Relaxed structures: Fd-3m ZrW2(110) on Imma MgB7(011)

3 cells of ZrW2(110) on 3 of MgB7(011), with [001] along [1-11]; the film is strained by +0.9% and −4.9% in the plane and +1.9% along its normal. The learned potential PET-MAD placed the film on the substrate, for up to three pairs of terminations. DFT then relaxed up to 6 Å on each side of the interface, with the rest of the substrate held and the rest of the film rigid, and the same atoms of each slab alone.

The interface (252 B, 36 Mg, 60 W and 30 Zr atoms), relaxed in r2SCAN+rVV10:
378
Lattice="-2.9772 6.5951 0 -14.8862 -6.5951 0 0 0 44.8" pbc="T T F"
B -12.758 -4.416 6.63
B -11.058 -4.418 6.625
B -9.781 2.179 6.63
B -8.08 2.177 6.625
B -3.826 2.179 6.63
B -2.126 2.177 6.625
B -16.263 0.401 6.674
B -13.506 0.41 6.675
B -10.309 0.401 6.674
B -7.551 0.41 6.675
B -4.354 0.401 6.674
B -1.597 0.41 6.675
Mg -11.886 -2.177 6.773
Mg -5.931 -2.177 6.773
Mg -2.954 4.418 6.773
B -14.888 -0.608 6.915
B -8.934 -0.608 6.915
B -2.979 -0.608 6.915
B -14.885 -6.306 7.205
B -11.908 0.289 7.205
B -5.954 0.289 7.205
B -14.885 1.001 7.55
B -8.931 1.001 7.55
B -2.976 1.001 7.55
B -15.796 -3.606 7.601
B -13.976 -3.606 7.6
B -9.841 -3.606 7.601
B -10.999 2.99 7.6
B -6.864 2.989 7.601
B -5.044 2.99 7.6
B -14.884 -2.066 7.84
B -8.93 -2.066 7.84
B -5.953 4.529 7.84
B -14.887 -4.876 8.423
B -11.91 1.719 8.423
B -5.955 1.719 8.423
B -16.335 -2.499 8.883
B -13.434 -2.501 8.88
B -10.38 -2.499 8.883
B -7.48 -2.501 8.88
B -7.403 4.096 8.883
B -4.503 4.094 8.88
B -11.908 -1.728 9.016
B -5.954 -1.728 9.016
Mg -16.4 -0.088 8.973
Mg -13.374 -0.091 8.972
Mg -10.445 -0.088 8.973
Mg -7.42 -0.091 8.972
Mg -4.491 -0.088 8.973
Mg -1.465 -0.091 8.972
B -2.977 4.867 9.016
B -11.908 -5.122 9.315
B -13.42 -4.229 9.268
B -10.398 -4.228 9.27
B -8.931 1.473 9.315
B -2.977 1.473 9.315
B -10.442 2.366 9.268
B -7.421 2.367 9.27
B -4.488 2.366 9.268
B -1.466 2.367 9.27
B -14.885 -1.788 9.688
B -8.931 -1.788 9.688
B -5.953 4.807 9.688
B -14.886 -4.616 10.263
B -11.908 1.979 10.263
B -5.954 1.979 10.263
B -15.804 -3.074 10.536
B -13.966 -3.074 10.534
B -9.85 -3.074 10.536
B -8.012 -3.074 10.534
B -6.872 3.521 10.536
B -5.034 3.521 10.534
B -11.909 -1.039 10.617
B -5.955 -1.039 10.617
B -14.887 -0.208 10.576
B -8.932 -0.208 10.576
B -2.978 -0.208 10.576
B -2.977 5.556 10.617
B -14.886 -5.957 11.35
B -11.909 0.638 11.35
B -5.955 0.638 11.35
Mg -11.909 -4.718 11.526
B -16.392 -0.431 11.472
B -13.38 -0.431 11.472
B -10.438 -0.431 11.472
B -7.426 -0.431 11.472
B -4.483 -0.431 11.472
B -1.471 -0.431 11.472
Mg -8.932 1.877 11.526
Mg -2.977 1.877 11.526
B -12.836 -2.189 11.622
B -10.982 -2.189 11.622
B -6.881 -2.189 11.622
B -5.027 -2.189 11.622
B -3.904 4.406 11.622
B -2.05 4.406 11.622
B -13.959 -6.11 12.892
B -12.836 0.485 12.892
B -10.982 0.485 12.892
B -6.881 0.485 12.892
B -5.027 0.485 12.892
B -0.927 0.485 12.892
Mg -14.886 -3.581 12.989
Mg -8.932 -3.581 12.989
B -16.392 -1.274 13.042
B -13.38 -1.274 13.042
B -10.438 -1.274 13.042
B -7.426 -1.274 13.042
B -4.483 -1.274 13.042
Mg -5.955 3.014 12.989
B -4.448 5.321 13.042
B -11.909 -2.342 13.164
B -5.955 -2.342 13.164
B -2.977 4.253 13.164
B -14.886 -1.445 13.9
B -8.932 -1.445 13.9
B -11.909 -0.657 13.912
B -5.955 -0.657 13.912
B -5.955 5.15 13.9
B -2.977 5.938 13.912
B -12.836 -5.25 14
B -13.959 1.345 14
B -9.859 1.345 14
B -8.005 1.345 14
B -3.904 1.345 14
B -2.05 1.345 14
B -11.909 -3.718 14.233
B -8.932 2.877 14.233
B -2.977 2.877 14.233
B -14.886 0.075 14.854
B -8.932 0.075 14.854
B -2.977 0.075 14.854
B -13.38 -4.1 15.238
B -10.438 -4.1 15.238
B -10.403 2.495 15.238
B -7.461 2.495 15.238
B -4.448 2.495 15.238
B -1.506 2.495 15.238
B -14.886 -3.226 15.284
B -8.932 -3.226 15.284
B -5.955 3.369 15.284
Mg -16.375 -1.667 15.453
Mg -13.398 -1.667 15.453
Mg -10.42 -1.667 15.453
Mg -7.443 -1.667 15.453
Mg -4.466 -1.667 15.453
Mg -4.466 4.928 15.453
B -11.909 -0.108 15.621
B -5.955 -0.109 15.621
B -2.977 6.487 15.621
B -13.38 -5.83 15.667
B -13.415 0.765 15.667
B -10.403 0.765 15.667
B -7.461 0.765 15.667
B -4.448 0.765 15.667
B -1.506 0.765 15.667
B -11.909 -3.41 16.051
B -8.932 3.185 16.051
B -2.977 3.185 16.051
B -14.886 0.383 16.672
B -8.932 0.383 16.672
B -2.977 0.383 16.672
B -12.836 -4.68 16.905
B -10.982 -4.68 16.905
B -9.859 1.915 16.905
B -8.005 1.915 16.905
B -3.904 1.915 16.905
B -2.05 1.915 16.905
B -14.886 -2.678 16.993
B -8.932 -2.678 16.993
B -11.909 -1.889 17.005
B -5.955 -1.889 17.005
B -5.955 3.917 16.993
B -2.977 4.706 17.005
B -14.886 -0.992 17.741
B -8.932 -0.993 17.741
B -2.977 -0.993 17.741
Mg -14.886 -6.348 17.916
B -16.357 -2.061 17.863
B -13.415 -2.061 17.863
B -10.403 -2.061 17.863
B -7.461 -2.061 17.863
Mg -11.909 0.247 17.916
Mg -5.955 0.247 17.916
B -7.426 4.534 17.863
B -4.483 4.534 17.863
B -15.813 -3.82 18.013
B -13.959 -3.82 18.013
B -9.859 -3.82 18.013
B -10.982 2.775 18.013
B -6.881 2.775 18.013
B -5.027 2.775 18.013
B -15.813 -1.145 19.283
B -13.959 -1.145 19.283
B -9.859 -1.145 19.283
B -8.005 -1.145 19.283
B -3.904 -1.145 19.283
B -5.027 5.45 19.283
Mg -11.909 -5.212 19.379
B -16.357 -2.904 19.433
B -13.415 -2.904 19.433
B -10.403 -2.904 19.433
B -7.461 -2.904 19.433
Mg -8.932 1.384 19.379
Mg -2.977 1.383 19.379
B -7.426 3.691 19.433
B -4.483 3.691 19.433
B -14.886 -3.972 19.555
B -11.909 2.623 19.555
B -5.955 2.623 19.555
B -11.904 -3.072 20.297
B -14.882 -2.305 20.274
B -8.933 -2.294 20.307
B -8.931 3.511 20.33
B -2.985 3.504 20.308
B -5.956 4.286 20.27
B -16.936 -0.297 20.362
B -12.823 -0.28 20.397
B -10.97 -0.268 20.409
B -6.896 -0.252 20.424
B -5.041 -0.252 20.412
B -0.923 -0.285 20.358
B -14.878 -5.361 20.583
B -11.91 1.265 20.644
B -5.958 1.287 20.669
B -2.973 5.029 21.212
B -11.898 -1.557 21.251
B -5.963 -1.536 21.253
B -13.407 -5.754 21.588
B -11.909 -4.883 21.627
B -13.383 0.87 21.626
B -1.462 0.867 21.596
B -10.437 0.909 21.662
B -7.433 0.92 21.681
B -4.487 0.892 21.675
B -2.971 1.722 21.675
B -8.926 1.839 21.669
Mg -13.413 -3.32 21.822
Mg -16.371 -3.28 21.875
Mg -10.434 -3.291 21.88
B -14.878 -1.672 21.895
B -5.948 4.945 21.852
Mg -7.453 -3.231 21.954
B -8.951 -1.687 22.011
B -16.392 -0.879 22.027
B -13.361 -0.852 22.038
Mg -4.454 3.322 21.952
Mg -7.409 3.362 21.957
B -4.417 5.737 22.005
B -10.451 -0.849 22.064
B -7.433 -0.831 22.085
B -4.507 -0.832 22.055
B -14.87 -5.093 22.363
B -11.939 1.555 22.489
B -5.942 1.566 22.544
B -2.954 5.301 23.029
B -11.928 -1.269 23.101
B -5.964 -1.226 23.096
B -11.947 -4.434 23.336
B -16.955 0.234 23.265
B -12.852 0.289 23.322
B -11.026 0.288 23.309
B -6.893 0.308 23.336
B -0.86 0.27 23.269
B -14.877 -3.723 23.416
B -5.042 0.284 23.375
B -2.93 2.202 23.409
B -8.914 2.463 23.424
B -9.004 -3.532 23.553
B -5.912 2.991 23.678
Mg -2.852 -1.122 23.889
B -2.893 3.895 24.05
B -12.021 -2.773 24.083
Mg -14.428 -1.611 24.09
B -13.366 -3.843 24.201
B -10.612 -3.807 24.223
B -5.99 -2.533 24.236
B -9.835 1.236 24.168
B -1.477 2.877 24.187
Mg -9.026 -1.048 24.255
B -8.165 1.213 24.308
B -4.253 2.847 24.329
B -12.849 -5.579 24.4
B -10.422 2.924 24.413
B -14.018 0.976 24.498
B -1.961 1.143 24.462
B -7.513 2.887 24.514
B -3.866 1.085 24.642
W -14.835 -5.046 25.651
W -4.845 -1.09 25.979
W -12.147 -4.095 26.112
W -9.502 -3.375 26.061
Zr -12.127 -1.226 26.19
Zr -5.505 3.574 26.191
W -7.122 -2.275 26.25
W -2.392 0.001 26.317
Zr -7.093 0.8 26.291
Zr -15.443 -0.449 26.417
Zr -10.256 1.316 26.394
Zr -2.399 3.139 26.357
W -14.256 -3.154 27.41
W -9.222 -1.144 27.502
W -4.343 1.134 27.502
W -13.192 1.228 27.521
W -8.2 3.316 27.544
W -3.295 5.697 27.502
Zr -13.12 -5.596 28.915
Zr -8.099 -3.515 28.922
Zr -11.346 -2.947 28.868
W -16.208 -2.077 28.883
Zr -3.167 -1.289 28.901
W -13.726 -1.002 28.891
Zr -6.355 -0.793 28.915
W -11.229 0.036 28.903
W -8.725 1.118 28.93
Zr -1.451 1.466 28.878
W -6.259 2.252 28.92
W -3.817 3.397 28.904
W -14.215 -3.201 30.252
W -9.233 -1.042 30.283
W -13.213 1.185 30.271
W -4.274 1.177 30.273
W -8.242 3.358 30.289
W -3.305 5.598 30.266
W -14.702 -5.418 31.656
W -12.22 -4.318 31.655
W -9.74 -3.219 31.656
W -7.258 -2.12 31.655
Zr -12.097 -1.295 31.657
W -4.778 -1.021 31.656
Zr -15.32 -0.746 31.656
W -2.296 0.079 31.655
Zr -7.135 0.904 31.657
Zr -10.358 1.453 31.656
Zr -2.173 3.102 31.657
Zr -5.396 3.651 31.656
W -14.204 -3.22 33.026
W -9.242 -1.021 33.026
W -13.213 1.178 33.026
W -4.28 1.177 33.026
W -8.251 3.376 33.026
W -3.289 5.575 33.026
Zr -13.085 -5.699 34.411
Zr -8.123 -3.5 34.411
Zr -11.355 -2.94 34.409
W -16.189 -2.12 34.382
Zr -3.161 -1.302 34.411
W -13.709 -1.022 34.384
Zr -6.393 -0.742 34.409
W -11.227 0.078 34.382
W -8.747 1.177 34.384
Zr -1.431 1.456 34.409
W -6.265 2.277 34.382
W -3.784 3.375 34.384
W -14.203 -3.224 35.766
W -9.241 -1.026 35.766
W -13.211 1.181 35.765
W -4.279 1.173 35.766
W -8.248 3.379 35.765
W -3.287 5.577 35.765
Zr -12.08 -1.325 37.057
Zr -15.331 -0.718 37.058
Zr -7.118 0.873 37.057
Zr -10.369 1.48 37.058
Zr -2.156 3.072 37.057
Zr -5.407 3.678 37.058
W -14.699 -5.424 37.229
W -12.218 -4.321 37.218
W -9.737 -3.225 37.229
W -7.256 -2.122 37.218
W -4.775 -1.027 37.229
W -2.293 0.076 37.218
W -14.272 -3.043 38.27
W -9.31 -0.845 38.27
W -13.142 1.001 38.275
W -4.348 1.353 38.27
W -8.18 3.199 38.275
W -3.218 5.398 38.275

The strained slab of Fd-3m ZrW2(110) alone (60 W and 30 Zr atoms), relaxed in r2SCAN+rVV10:
90
Lattice="-2.9772 6.5951 0 -14.8862 -6.5951 0 0 0 25.6" pbc="T T F"
W -14.687 -5.373 6.753
W -12.206 -4.275 6.761
W -9.725 -3.175 6.753
W -7.244 -2.076 6.761
Zr -12.058 -1.302 6.821
W -4.764 -0.976 6.753
Zr -15.332 -0.652 6.82
W -2.282 0.122 6.761
Zr -7.096 0.897 6.82
Zr -10.37 1.547 6.82
Zr -2.134 3.095 6.82
Zr -5.408 3.745 6.82
W -14.189 -3.182 8.034
W -9.227 -0.984 8.034
W -13.201 1.229 8.034
W -4.265 1.215 8.034
W -8.24 3.427 8.034
W -3.277 5.625 8.034
Zr -13.088 -5.623 9.419
Zr -8.126 -3.425 9.419
Zr -11.326 -2.925 9.42
W -16.176 -2.076 9.421
Zr -3.163 -1.227 9.419
W -13.695 -0.977 9.42
Zr -6.364 -0.727 9.419
W -11.214 0.123 9.421
W -8.733 1.222 9.42
Zr -1.401 1.471 9.419
W -6.252 2.321 9.421
W -3.771 3.42 9.42
W -14.191 -3.175 10.815
W -9.229 -0.976 10.815
W -13.199 1.221 10.815
W -4.267 1.222 10.815
W -8.237 3.419 10.815
W -3.275 5.618 10.815
W -14.689 -5.374 12.185
W -12.206 -4.274 12.184
W -9.727 -3.175 12.185
W -7.244 -2.076 12.184
Zr -12.083 -1.251 12.186
W -4.765 -0.977 12.185
Zr -15.307 -0.702 12.185
W -2.282 0.122 12.184
Zr -7.121 0.947 12.186
Zr -10.345 1.496 12.185
Zr -2.159 3.146 12.186
Zr -5.383 3.695 12.185
W -14.191 -3.176 13.555
W -9.229 -0.978 13.555
W -13.199 1.222 13.555
W -4.267 1.221 13.555
W -8.237 3.42 13.555
W -3.275 5.618 13.555
Zr -13.072 -5.655 14.94
Zr -8.11 -3.457 14.94
Zr -11.341 -2.897 14.938
W -16.175 -2.076 14.911
Zr -3.147 -1.258 14.94
W -13.695 -0.978 14.913
Zr -6.379 -0.698 14.938
W -11.213 0.122 14.911
W -8.733 1.22 14.913
Zr -1.417 1.5 14.938
W -6.251 2.32 14.911
W -3.771 3.419 14.913
W -14.189 -3.18 16.295
W -9.227 -0.982 16.295
W -13.197 1.224 16.294
W -4.265 1.216 16.295
W -8.235 3.423 16.294
W -3.273 5.621 16.294
Zr -12.066 -1.281 17.586
Zr -15.318 -0.675 17.587
Zr -7.104 0.917 17.586
Zr -10.355 1.524 17.587
Zr -2.142 3.116 17.586
Zr -5.394 3.722 17.587
W -12.204 -4.277 17.747
W -7.242 -2.079 17.747
W -2.28 0.12 17.747
W -14.686 -5.38 17.758
W -9.724 -3.182 17.758
W -4.762 -0.983 17.758
W -14.258 -3 18.799
W -9.296 -0.801 18.799
W -13.128 1.045 18.804
W -4.334 1.397 18.799
W -8.166 3.243 18.804
W -3.204 5.441 18.804
